Relaxed structures from a DFT study of these cases:
- tetrakis(dimethylamido)hafnium adsorbed on a full inhibitor layer of 2,2,6,6-tetramethyl-3,5-heptanedione (enol) (bound by Hthd + OH* → C11H19O2* + H2O; 1.7 per nm²) on amorphous HfO2 with 6.7 OH per nm²
- the reaction Hf(NMe2)4 → HfC8H24N4(H)* (in which the surface's O-H bond parts, with what it took from the surface in brackets; Hf(NMe2)4 = tetrakis(dimethylamido)hafnium) at a full inhibitor layer of 2,2,6,6-tetramethyl-3,5-heptanedione (enol) (bound by Hthd + OH* → C11H19O2* + H2O; 1.7 per nm²) on amorphous HfO2 with 6.7 OH per nm²
- the reaction O-H* + Hf(NMe2)4 → O-Hf(NMe2)3* + HNMe2 (Hf(NMe2)4 = tetrakis(dimethylamido)hafnium) at a full inhibitor layer of 2,2,6,6-tetramethyl-3,5-heptanedione (enol) (bound by Hthd + OH* → C11H19O2* + H2O; 1.7 per nm²) on amorphous HfO2 with 6.7 OH per nm²
- tetrakis(dimethylamido)hafnium adsorbed on a full inhibitor layer of 2,2,6,6-tetramethyl-3,5-heptanedione (enol) (bound by Hthd + OH* → C11H19O2* + H2O; 1.7 per nm²), less one molecule per cell, on amorphous HfO2 with 6.7 OH per nm²
- the reaction Hf(NMe2)4 → HfC8H24N4(H)* (in which the surface's O-H bond parts, with what it took from the surface in brackets; Hf(NMe2)4 = tetrakis(dimethylamido)hafnium) at a full inhibitor layer of 2,2,6,6-tetramethyl-3,5-heptanedione (enol) (bound by Hthd + OH* → C11H19O2* + H2O; 1.7 per nm²), less one molecule per cell, on amorphous HfO2 with 6.7 OH per nm²
- the reaction Hf(NMe2)4 → Hf(NMe2)4* (between the inhibitors; Hf(NMe2)4 = tetrakis(dimethylamido)hafnium) at a full inhibitor layer of 2,2,6,6-tetramethyl-3,5-heptanedione (enol) (bound by Hthd + OH* → C11H19O2* + H2O; 1.7 per nm²), less one molecule per cell, on amorphous HfO2 with 6.7 OH per nm²
- the reaction O-H* + Hf(NMe2)4 → O-Hf(NMe2)3* + HNMe2 (Hf(NMe2)4 = tetrakis(dimethylamido)hafnium) at a full inhibitor layer of 2,2,6,6-tetramethyl-3,5-heptanedione (enol) (bound by Hthd + OH* → C11H19O2* + H2O; 1.7 per nm²), less one molecule per cell, on amorphous HfO2 with 6.7 OH per nm²
- the reaction [C11H19O2]* + Hf(NMe2)4 → NMe2* + [C11H19O2]Hf(NMe2)3* (Hf(NMe2)4 = tetrakis(dimethylamido)hafnium) at a full inhibitor layer of 2,2,6,6-tetramethyl-3,5-heptanedione (enol) (bound by Hthd + OH* → C11H19O2* + H2O; 1.7 per nm²), less one molecule per cell, on amorphous HfO2 with 6.7 OH per nm²

They can include metastable forms and reference structures, such as a clean host or a free molecule. Learned potentials proposed many of the starting structures, and made any amorphous part.

A slab (C30H74Hf29N4O65), relaxed in r2SCAN+rVV10 with the first 49 atoms held:
202
Lattice="11.0452 0 0 -0.3012 10.8186 0 0 0 35" pbc="T T F"
H 3.936 6.808 6
O 4.147 7.473 6.655
H 0.503 1.544 7.021
H 2.618 3.776 7.005
O 1.034 0.885 7.479
O 1.971 3.436 7.627
H 6.892 8.544 7.691
O 1.544 9.102 7.87
O 9.528 8.735 8.066
Hf 3.057 7.979 8.209
H 4.377 10.627 8.22
O 2.018 6.307 8.3
O 4.565 9.685 8.311
O 6.901 8.257 8.61
Hf -0.088 9.996 8.559
O 10.165 4.413 8.75
Hf 2.333 1.742 8.914
O 4.261 1.958 8.916
Hf 1.026 4.792 8.981
H 6.879 6.044 8.958
O 9.872 0.572 9.287
O 6.962 5.309 9.578
O 7.571 2.533 9.751
Hf 8.725 8.243 9.782
O 1.72 0.124 9.932
Hf 5.617 9.168 10.042
O 1.548 3.061 10.13
Hf 8.717 4.309 10.109
O 3.958 7.954 10.117
Hf 5.618 2.347 10.356
O 9.403 6.454 10.389
O 10.53 9.066 10.431
O 5.564 0.263 10.567
Hf 8.797 1.012 10.78
O 7.66 9.826 10.836
O 0.983 5.385 10.872
O 5.046 4.194 10.951
O 6.887 7.56 10.973
O 9.74 2.813 11.216
Hf 6.206 5.764 11.69
O 1.466 8.172 11.661
Hf 0.733 10.249 11.7
Hf -0.152 6.857 11.828
Hf 0.517 3.438 11.92
O 7.726 4.499 11.956
O 4.279 2.079 12.061
O 6.846 1.814 12.203
Hf 3.387 7.977 12.179
O 5.192 9.052 12.168
O 9.954 0.187 12.253
O 1.005 1.493 12.359
O 4.176 6.143 12.362
O 10.259 5.048 12.574
O 2.782 10.17 12.567
Hf 5.188 0.319 12.668
Hf 4.025 3.952 12.794
O 9.406 8.118 12.804
Hf 7.366 8.705 12.774
O 2.038 4.131 13.152
O 6.803 6.865 13.461
Hf 7.399 3.153 13.621
O 5.769 4.38 13.63
O 6.678 10.443 13.616
O 0.44 9.901 13.719
O 0.413 6.831 13.901
Hf 10.708 1.061 13.973
O 10.952 3.143 14.129
O 2.998 8.1 14.282
O 8.79 1.761 14.417
O 4.394 0.161 14.534
Hf 10.237 5.115 14.55
O 3.769 2.795 14.568
Hf 10.138 8.617 14.734
Hf 2.244 10.088 14.726
O 8.264 4.727 14.863
O 7.895 8.676 14.896
O 6.409 1.946 14.993
Hf 1.846 3.3 15.038
O 1.463 1.228 15.1
H 5.528 5.337 15.088
Hf 7.799 0.194 15.335
O 3.227 5.233 15.345
O 9.573 10.499 15.288
Hf 7.531 6.676 15.365
Hf 1.856 6.811 15.37
O 9.56 6.812 15.582
O 0.746 4.937 15.805
Hf 4.638 1.626 15.947
O 0.958 8.62 15.867
O 5.721 5.784 15.964
O 3.298 0.041 16.696
O 6.152 0.302 16.727
O 2.912 3.076 16.934
H 6.313 3.496 16.864
H 10.001 1.454 16.956
O 5.4 3.333 17.124
Hf 4.115 5.043 17.109
H 2.555 0.257 17.267
O 8.002 10.075 17.303
O 2.536 6.527 17.361
O 7.617 7.19 17.425
H 5.749 10.412 17.366
H 0.373 10.456 17.459
H 8.448 4.604 17.562
H 2.552 2.923 17.814
C 9.694 1.479 18.003
H 10.752 5.712 17.988
H 8.624 1.699 18.056
H 2.402 7.135 18.09
C 8.898 9.819 18.141
C 8.524 7.325 18.312
H 3.442 8.943 18.344
H 10.228 2.302 18.485
O 4.879 6.531 18.521
H 6.026 8.701 18.48
C 0.174 10.681 18.509
C 8.162 4.845 18.591
H 7.083 5.006 18.62
C 9.156 8.524 18.642
C 10.032 0.167 18.707
H 1.062 0.733 18.822
C 10.423 5.819 19.024
O 3.566 4.242 19.072
C 8.91 6.068 19.117
H 0.505 9.826 19.101
H 8.398 3.979 19.213
H 9.914 8.457 19.41
C 3.383 8.966 19.434
H -0.045 6.624 19.485
C 5.874 8.979 19.522
H 10.665 4.892 19.554
H 5.791 10.068 19.604
C 4.552 6.839 19.712
H 3.321 10.018 19.731
H 2.461 8.478 19.768
H 2.179 2.289 19.935
C 4.62 8.324 20.09
H 6.767 8.676 20.072
C 9.712 0.319 20.2
H 8.678 0.641 20.345
C 3.639 4.632 20.28
H 4.615 2.16 20.368
H 10.375 1.074 20.636
H 1.183 3.563 20.649
C 4.052 5.914 20.641
C 8.509 6.277 20.587
H 7.429 6.421 20.683
C 1.99 2.854 20.848
H 9.557 10.209 20.75
H 9.012 7.142 21.024
H 8.784 5.392 21.17
C 3.258 3.578 21.316
C 4.434 2.583 21.358
H 0.703 9.096 21.39
H 1.649 2.154 21.614
C 4.554 8.566 21.598
H 5.35 3.077 21.692
H 3.946 6.217 21.667
H 4.692 9.632 21.793
H 6.985 0.425 21.915
H 3.589 8.279 22.021
H 4.21 1.771 22.054
H 5.344 8.028 22.128
H 2.551 0.021 22.197
H 9.737 2.626 22.177
H 10.348 8.662 22.38
C 0.339 9.008 22.427
H 7.639 8.924 22.454
H 10.843 3.927 22.63
C 3.027 4.155 22.711
H 2.234 4.907 22.708
C 7.28 0.719 22.935
H 7.525 1.784 22.915
H 0.933 8.216 22.911
C 10.057 3.26 23.014
H 3.932 4.609 23.119
N 0.44 10.264 23.136
C 1.815 10.71 23.201
H 9.199 3.893 23.292
H 2.723 3.353 23.388
N 8.095 10.762 23.418
C 7.792 9.345 23.46
H 6.391 0.592 23.574
H 2.189 0.85 23.724
H 2.453 9.987 23.734
H 8.607 8.783 23.933
H 6.882 9.141 24.046
Hf 10.261 0.441 24.071
N 10.521 2.462 24.132
H 0.765 3.942 24.924
C -0.072 3.295 25.226
H 10.172 3.956 25.59
H 0.953 9.722 25.928
N 10.129 10.662 26.004
H 0.26 2.676 26.062
H 8.537 0.662 26.417
C 0.161 9.943 26.645
C 9.349 0.132 26.925
H -0.186 8.988 27.071
H 8.623 10.032 27.358
H 0.6 10.522 27.472
H 9.685 0.763 27.761

A slab (C30H74Hf29N4O65), relaxed in r2SCAN+rVV10 with the first 49 atoms held:
202
Lattice="11.0452 0 0 -0.3012 10.8186 0 0 0 35" pbc="T T F"
H 3.936 6.808 6
O 4.147 7.473 6.655
H 0.503 1.544 7.021
H 2.618 3.776 7.005
O 1.034 0.885 7.479
O 1.971 3.436 7.627
H 6.892 8.544 7.691
O 1.544 9.102 7.869
O 9.528 8.735 8.066
Hf 3.057 7.979 8.209
H 4.377 10.627 8.22
O 2.018 6.307 8.3
O 4.565 9.685 8.311
O 6.901 8.257 8.61
Hf -0.088 9.996 8.559
O 10.165 4.413 8.75
Hf 2.333 1.742 8.914
O 4.261 1.958 8.916
Hf 1.026 4.792 8.981
H 6.879 6.044 8.958
O 9.872 0.572 9.287
O 6.962 5.309 9.578
O 7.571 2.533 9.751
Hf 8.725 8.243 9.782
O 1.72 0.124 9.932
Hf 5.617 9.168 10.042
O 1.548 3.061 10.13
Hf 8.717 4.309 10.109
O 3.958 7.954 10.117
Hf 5.618 2.347 10.356
O 9.403 6.454 10.389
O 10.53 9.066 10.431
O 5.564 0.263 10.567
Hf 8.797 1.012 10.78
O 7.66 9.826 10.836
O 0.983 5.385 10.872
O 5.046 4.194 10.951
O 6.887 7.56 10.973
O 9.74 2.813 11.216
Hf 6.206 5.764 11.69
O 1.466 8.172 11.661
Hf 0.733 10.249 11.7
Hf -0.152 6.857 11.828
Hf 0.517 3.438 11.92
O 7.726 4.499 11.956
O 4.279 2.079 12.061
O 6.846 1.814 12.203
Hf 3.387 7.977 12.179
O 5.192 9.052 12.168
O 9.95 0.187 12.258
O 1.003 1.493 12.358
O 4.175 6.143 12.362
O 10.26 5.047 12.573
O 2.776 10.164 12.563
Hf 5.194 0.32 12.665
Hf 4.027 3.95 12.793
O 9.402 8.114 12.809
Hf 7.366 8.709 12.777
O 2.041 4.132 13.154
O 6.79 6.873 13.471
Hf 7.396 3.154 13.626
O 5.769 4.383 13.627
O 6.68 10.449 13.61
O 0.436 9.896 13.719
O 0.414 6.829 13.905
Hf 10.708 1.059 13.975
O 10.954 3.143 14.131
O 3.002 8.095 14.28
O 8.792 1.765 14.424
O 4.382 0.163 14.521
Hf 10.24 5.119 14.547
O 3.776 2.796 14.569
Hf 10.137 8.615 14.741
Hf 2.24 10.081 14.724
O 8.262 4.734 14.845
O 7.889 8.686 14.906
O 6.407 1.96 15.003
Hf 1.85 3.296 15.034
O 1.467 1.222 15.093
H 5.526 5.299 15.136
Hf 7.806 0.194 15.336
O 9.58 10.5 15.298
O 3.231 5.213 15.376
Hf 7.511 6.672 15.368
Hf 1.874 6.807 15.371
O 9.54 6.81 15.579
O 0.755 4.939 15.801
Hf 4.634 1.606 15.943
O 0.949 8.602 15.869
O 5.729 5.734 16.014
O 3.304 0.003 16.686
O 6.135 0.261 16.675
O 2.912 3.024 16.929
H 6.303 3.45 16.972
H 9.85 1.632 17.139
Hf 4.089 4.977 17.148
O 5.381 3.282 17.2
H 2.579 0.19 17.289
H 8.579 4.788 17.277
H 5.719 10.353 17.292
H 0.296 10.813 17.279
O 2.622 6.587 17.352
O 7.585 7.318 17.412
O 8.034 10.251 17.357
H 10.787 6.346 17.583
H 2.55 2.868 17.809
H 2.414 7.146 18.103
H 4.151 8.905 18.134
C 9.682 1.584 18.218
C 8.908 9.936 18.2
C 8.367 4.928 18.34
C 8.525 7.434 18.269
H 5.882 8.581 18.325
H 8.627 1.793 18.407
C 0.211 10.788 18.367
H 7.285 5.009 18.469
C 10.582 6.07 18.613
O 4.939 6.29 18.639
H 10.277 2.375 18.68
C 9.123 8.628 18.665
H 0.575 9.82 18.714
C 10.103 0.229 18.779
H 1.145 0.754 18.804
H -0.104 5.05 18.755
C 4.992 8.957 18.83
H 8.716 4.037 18.856
C 9.075 6.151 18.913
O 3.289 4.215 19.089
H 5.139 10.006 19.096
H 0.114 6.727 19.272
H 9.903 8.522 19.405
H 5.84 2.157 19.731
H 7.043 0.864 19.79
H 0.959 3.286 19.84
C 4.495 6.701 19.758
C 4.719 8.174 20.111
H 3.155 1.969 20.226
H 2.579 8.63 20.177
C 10.005 0.238 20.312
C 3.254 4.65 20.288
C 6.288 1.395 20.387
C 8.863 6.172 20.434
H 6.845 8.031 20.544
H 8.977 0.367 20.66
H 5.51 0.68 20.655
H 10.605 1.063 20.703
H 7.314 3.842 20.702
C 3.789 5.884 20.654
H 7.804 6.111 20.691
H 10.091 10.134 20.748
H 8.672 2.699 20.755
C 3.473 8.761 20.794
C 1.046 3.677 20.855
H 0.573 4.659 20.886
H 9.365 5.308 20.878
H 9.275 7.073 20.891
H 3.619 9.834 20.942
C 5.923 8.302 21.057
C 3.136 2.361 21.244
C 7.781 3.049 21.297
C 2.512 3.76 21.292
H 6.018 9.341 21.385
H 0.501 3.013 21.532
N 6.844 1.98 21.584
H 4.162 2.383 21.62
H 3.6 6.257 21.647
H 3.279 8.318 21.771
H 2.558 1.679 21.872
H 5.81 7.673 21.944
H 8.143 3.52 22.227
H 6.03 4.922 22.492
C 2.566 4.276 22.727
H 9.676 1.628 22.828
H 2.1 5.259 22.826
H 3.591 4.327 23.099
H 2.014 3.587 23.371
Hf 6.623 1.904 23.585
C 6.101 5.052 23.575
H 4.476 9.397 23.742
H 10.131 0.25 23.837
H 7.002 5.652 23.788
C 9.701 1.265 23.857
H 5.237 5.66 23.888
H 6.179 9.796 24.015
H 3.065 0.408 24.065
N 5.168 0.613 24.192
N 6.123 3.776 24.251
C 5.158 10.019 24.341
N 8.377 1.276 24.437
H 10.402 1.9 24.423
H 3.647 2.007 24.559
C 3.834 0.936 24.65
H 5.063 9.693 25.389
H 3.686 0.651 25.704
C 6.084 3.936 25.692
C 8.397 0.807 25.807
H 8.503 10.605 25.879
H 5.153 4.423 26.019
H 6.923 4.54 26.068
H 7.386 0.781 26.226
H 6.129 2.963 26.195
H 9.012 1.449 26.457

A slab (C30H74Hf29N4O65), relaxed in r2SCAN+rVV10 with the first 49 atoms held:
202
Lattice="11.0452 0 0 -0.3012 10.8186 0 0 0 35" pbc="T T F"
H 3.936 6.808 6
O 4.147 7.473 6.655
H 0.503 1.544 7.021
H 2.618 3.776 7.005
O 1.034 0.885 7.479
O 1.971 3.436 7.627
H 6.892 8.544 7.691
O 1.544 9.102 7.87
O 9.528 8.735 8.066
Hf 3.057 7.979 8.209
H 4.377 10.627 8.22
O 2.018 6.307 8.3
O 4.565 9.685 8.311
O 6.901 8.257 8.61
Hf -0.088 9.996 8.559
O 10.165 4.413 8.75
Hf 2.333 1.742 8.914
O 4.261 1.958 8.916
Hf 1.026 4.792 8.981
H 6.879 6.044 8.958
O 9.872 0.572 9.287
O 6.962 5.309 9.578
O 7.571 2.533 9.751
Hf 8.725 8.243 9.782
O 1.72 0.124 9.932
Hf 5.617 9.168 10.042
O 1.548 3.061 10.13
Hf 8.717 4.309 10.109
O 3.958 7.954 10.117
Hf 5.618 2.347 10.356
O 9.403 6.454 10.389
O 10.53 9.066 10.431
O 5.564 0.263 10.567
Hf 8.797 1.012 10.78
O 7.66 9.826 10.836
O 0.983 5.385 10.872
O 5.046 4.194 10.951
O 6.887 7.56 10.973
O 9.74 2.813 11.216
Hf 6.206 5.764 11.69
O 1.466 8.172 11.661
Hf 0.733 10.249 11.7
Hf -0.152 6.857 11.828
Hf 0.517 3.438 11.92
O 7.726 4.499 11.956
O 4.279 2.079 12.061
O 6.846 1.814 12.203
Hf 3.387 7.977 12.179
O 5.192 9.052 12.168
O 9.947 0.187 12.258
O 1.003 1.491 12.359
O 4.178 6.143 12.363
O 10.259 5.047 12.573
O 2.78 10.169 12.567
Hf 5.189 0.319 12.668
Hf 4.025 3.953 12.795
O 9.407 8.118 12.808
Hf 7.37 8.708 12.773
O 2.039 4.128 13.149
O 6.804 6.869 13.461
Hf 7.398 3.15 13.623
O 5.77 4.381 13.633
O 6.679 10.443 13.616
O 0.438 9.9 13.72
O 0.412 6.829 13.901
Hf 10.706 1.059 13.975
O 10.951 3.14 14.127
O 2.999 8.099 14.281
O 8.79 1.761 14.428
O 4.392 0.158 14.533
Hf 10.237 5.114 14.548
O 3.77 2.794 14.567
Hf 10.14 8.619 14.742
Hf 2.242 10.085 14.727
O 8.265 4.726 14.862
O 7.899 8.682 14.9
O 6.406 1.945 14.989
Hf 1.846 3.297 15.033
O 1.464 1.225 15.101
H 5.55 5.312 15.077
Hf 7.802 0.189 15.339
O 3.227 5.232 15.331
O 9.579 10.504 15.3
Hf 7.532 6.675 15.36
Hf 1.856 6.811 15.366
O 9.559 6.809 15.58
O 0.747 4.932 15.802
Hf 4.638 1.621 15.944
O 0.959 8.617 15.869
O 5.731 5.766 15.956
O 3.307 0.027 16.697
O 6.152 0.298 16.722
O 2.912 3.068 16.928
H 6.313 3.485 16.883
H 9.768 1.582 17.098
O 5.396 3.323 17.133
Hf 4.116 5.035 17.091
H 0.622 0.04 17.331
H 2.573 0.226 17.286
O 8.019 10.113 17.321
O 2.536 6.518 17.351
O 7.616 7.22 17.415
H 5.749 10.417 17.371
H 8.401 4.599 17.575
H 2.554 2.917 17.81
H 10.732 5.671 17.923
H 2.407 7.12 18.085
C 8.933 9.836 18.133
C 9.574 1.516 18.172
H 8.506 1.675 18.343
C 8.552 7.341 18.273
H 5.976 8.74 18.406
H 3.427 8.9 18.352
C 0.183 10.817 18.413
O 4.888 6.532 18.48
C 8.13 4.877 18.598
H 7.059 5.075 18.63
C 9.219 8.529 18.58
C 10.044 0.18 18.742
H 10.122 2.333 18.652
H 0.575 9.862 18.768
H 1.059 0.805 18.887
C 10.426 5.792 18.964
O 3.548 4.265 19.06
C 8.924 6.087 19.085
H 8.343 4.021 19.242
H 10.002 8.445 19.32
H -0.009 6.583 19.407
C 3.384 8.909 19.443
H 10.653 4.863 19.495
C 5.871 8.995 19.46
H 5.772 10.08 19.572
C 4.625 6.82 19.689
H 2.486 8.385 19.789
H 3.292 9.954 19.754
H 3.816 1.929 19.952
H 6.795 8.692 19.953
H 1.539 3.029 20.142
C 4.656 8.303 20.067
C 9.836 0.192 20.263
C 3.735 4.612 20.269
H 8.778 0.309 20.515
C 4.219 5.865 20.636
C 8.564 6.336 20.56
H 10.384 1.035 20.696
H 7.491 6.518 20.677
H 9.894 10.098 20.741
C 4.046 2.263 20.965
H 5.129 2.401 21.032
H 9.104 7.192 20.966
C 1.792 3.38 21.145
H 8.82 5.454 21.152
C 3.308 3.569 21.299
H 1.272 4.328 21.308
H 1.29 9.618 21.518
C 4.62 8.535 21.577
H 3.755 1.482 21.67
H 4.201 6.139 21.676
H 10.002 3.53 21.824
H 4.728 9.603 21.776
H 1.53 0.529 21.872
H 1.416 2.661 21.876
H 3.675 8.211 22.018
H 7.538 9.231 21.97
H 8.815 2.247 22.087
H 5.438 8.02 22.084
C 1.364 10.365 22.324
C 9.425 2.998 22.595
H 6.721 0.546 22.745
C 3.624 3.968 22.738
H 2.391 10.306 22.717
H 4.691 4.152 22.879
H 8.901 8.623 22.914
H 3.075 4.862 23.043
C 7.948 9.152 22.986
H 8.744 3.734 23.052
H 0.347 8.023 23.162
H 3.329 3.158 23.409
N 0.382 10.137 23.352
N 10.286 2.387 23.586
H 7.258 8.524 23.57
N 8.131 10.45 23.593
C 7.191 0.362 23.724
H 0.57 4.032 23.723
C 0.504 8.808 23.92
Hf 10.216 0.424 24.147
H 7.359 1.337 24.194
H 6.156 10.637 24.34
C -0.055 3.391 24.361
H 1.497 8.641 24.366
H -0.236 8.651 24.715
H 10.293 4.05 24.901
H 0.597 2.923 25.104
H 1.47 0.253 26.091
N 10.418 0.344 26.175
H 8.365 0.38 26.61
C 0.661 0.271 26.829
C 9.329 0.329 27.125
H 0.455 10.182 27.445
H 0.834 1.132 27.494
H 9.027 10.23 27.734
H 9.382 1.18 27.821

A slab (C30H74Hf29N4O65), relaxed in r2SCAN+rVV10 with the first 49 atoms held:
202
Lattice="11.0452 0 0 -0.3012 10.8186 0 0 0 35" pbc="T T F"
H 3.936 6.808 6
O 4.147 7.473 6.655
H 0.503 1.544 7.021
H 2.618 3.776 7.005
O 1.034 0.885 7.479
O 1.971 3.436 7.627
H 6.892 8.544 7.691
O 1.544 9.102 7.869
O 9.528 8.735 8.066
Hf 3.057 7.979 8.209
H 4.377 10.627 8.22
O 2.018 6.307 8.3
O 4.565 9.685 8.311
O 6.901 8.257 8.61
Hf -0.088 9.996 8.559
O 10.165 4.413 8.75
Hf 2.333 1.742 8.914
O 4.261 1.958 8.916
Hf 1.026 4.792 8.981
H 6.879 6.044 8.958
O 9.872 0.572 9.287
O 6.962 5.309 9.578
O 7.571 2.533 9.751
Hf 8.725 8.243 9.782
O 1.72 0.124 9.932
Hf 5.617 9.168 10.042
O 1.548 3.061 10.13
Hf 8.717 4.309 10.109
O 3.958 7.954 10.117
Hf 5.618 2.347 10.356
O 9.403 6.454 10.389
O 10.53 9.066 10.431
O 5.564 0.263 10.567
Hf 8.797 1.012 10.78
O 7.66 9.826 10.836
O 0.983 5.385 10.872
O 5.046 4.194 10.951
O 6.887 7.56 10.973
O 9.74 2.813 11.216
Hf 6.206 5.764 11.69
O 1.466 8.172 11.661
Hf 0.733 10.249 11.7
Hf -0.152 6.857 11.828
Hf 0.517 3.438 11.92
O 7.726 4.499 11.956
O 4.279 2.079 12.061
O 6.846 1.814 12.203
Hf 3.387 7.977 12.179
O 5.192 9.052 12.168
O 9.952 0.165 12.229
O 0.991 1.489 12.355
O 4.136 6.133 12.371
O 10.279 5.044 12.589
O 2.798 10.166 12.569
Hf 5.198 0.323 12.662
Hf 4.014 3.958 12.76
O 9.386 8.1 12.777
Hf 7.34 8.678 12.82
O 2.036 4.1 13.164
O 6.762 6.842 13.465
Hf 7.377 3.206 13.632
O 5.758 4.41 13.586
O 0.422 9.861 13.707
O 6.608 10.412 13.731
Hf 10.644 1.019 13.939
O 0.454 6.864 13.892
O 10.93 3.108 14.179
O 3.039 8.118 14.291
O 8.746 1.773 14.354
O 4.304 0.424 14.484
Hf 10.373 5.131 14.545
O 3.785 3.102 14.702
Hf 10.094 8.586 14.706
Hf 2.255 10.143 14.689
O 8.361 4.719 14.786
O 7.935 8.547 14.879
O 1.448 1.119 15.011
Hf 1.813 3.136 15.048
O 6.394 2.095 15.113
O 9.488 10.486 15.227
Hf 7.712 0.346 15.381
Hf 7.565 6.571 15.362
Hf 1.912 6.976 15.481
H 5.451 5.257 15.555
O 9.636 6.762 15.58
O 1.076 4.969 15.657
O 0.958 8.642 15.9
Hf 4.556 1.73 16.037
O 5.859 5.789 16.266
H 9.758 1.596 16.648
O 3.061 10.745 16.633
O 6.049 0.461 16.805
O 2.55 2.537 16.933
O 3.176 6.368 16.895
H 9.319 4.719 17.199
O 7.878 10.157 17.237
H 2.674 0.063 17.292
O 7.8 7.142 17.432
H 0.339 10.088 17.37
H 5.553 10.513 17.352
O 4.877 3.435 17.493
H 0.398 5.65 17.544
H 2.83 3.211 17.559
H 0.953 0.969 17.651
C 9.582 1.608 17.725
H 8.523 1.811 17.915
C 8.931 9.945 17.898
H 5.709 3.316 17.974
H 0.445 7.358 17.993
C 8.88 7.413 18.05
C 0.503 0.077 18.087
H 10.155 2.443 18.117
Hf 4.519 5.552 18.08
C 9.159 4.917 18.262
C 0.142 6.365 18.322
C 9.39 8.69 18.285
C 10.054 0.319 18.384
H 8.097 4.805 18.465
C 9.691 6.277 18.673
H 9.699 4.161 18.826
H 6.328 9.57 18.824
H 10.299 8.712 18.867
H 1.178 2.282 18.967
H 0.75 10.634 18.996
O 5.31 7.224 19.073
H 1.266 4.03 19.178
H 0.753 6.122 19.193
H 4.638 9.713 19.338
O 6.094 4.661 19.396
H 2.468 7.705 19.404
O 3.338 5.254 19.629
C 1.235 3.077 19.705
C 5.676 9.774 19.673
C 9.809 0.432 19.898
H 7.898 2.894 19.934
H 3.232 3.202 19.96
H 5.872 10.791 20.025
H 8.744 0.52 20.109
H 2.945 0.926 20.106
H 1.033 8.51 20.07
C 9.568 6.409 20.199
H 10.306 1.318 20.294
H 0.351 3.063 20.341
C 5.748 7.352 20.268
C 2.065 8.198 20.289
H 8.117 8.844 20.444
H 9.892 10.376 20.427
H 5.483 2.414 20.468
N 2.439 2.944 20.545
H 8.532 6.366 20.534
H 2.636 9.124 20.459
C 6.271 4.971 20.619
H 10.006 7.344 20.554
H 10.13 5.593 20.655
C 5.965 8.776 20.789
C 2.618 1.538 20.954
C 8.032 3.212 20.967
H 8.873 3.903 21.012
C 6.056 6.267 21.1
H 1.673 1.129 21.31
C 7.412 8.946 21.267
N 2.111 7.33 21.45
C 5.655 2.762 21.489
C 6.752 3.834 21.524
Hf 2.485 5.305 21.497
H 8.282 2.335 21.568
H 3.357 1.454 21.75
H 7.526 9.944 21.699
H 4.052 8.652 21.833
H 4.727 3.166 21.892
H 7.669 8.217 22.037
C 5.053 9.042 21.994
H 5.956 1.908 22.102
H 6.304 6.482 22.127
H 4.996 10.121 22.163
N 0.678 4.662 22.373
H 1.103 2.595 22.519
H 0.644 8.466 22.479
H 10.425 2.994 22.574
H 10.829 6.563 22.627
C 1.664 8.072 22.616
H 2.31 8.942 22.808
C 0.387 3.331 22.87
H 9.763 5.201 22.929
H 5.457 8.587 22.899
C 6.973 4.267 22.968
H 7.73 5.049 23.045
C 10.796 5.56 23.038
N 3.616 5.127 23.216
H 3.042 3.105 23.423
H 6.045 4.63 23.402
H 4.133 7.137 23.49
H 1.667 7.453 23.514
H 7.32 3.413 23.555
H 0.409 3.3 23.971
C 3.442 3.93 24.016
H -0.056 5.623 24.123
C 4.087 6.208 24.051
H 4.396 3.585 24.445
H 5.088 6.015 24.471
H 2.749 4.096 24.855
H 3.419 6.367 24.915
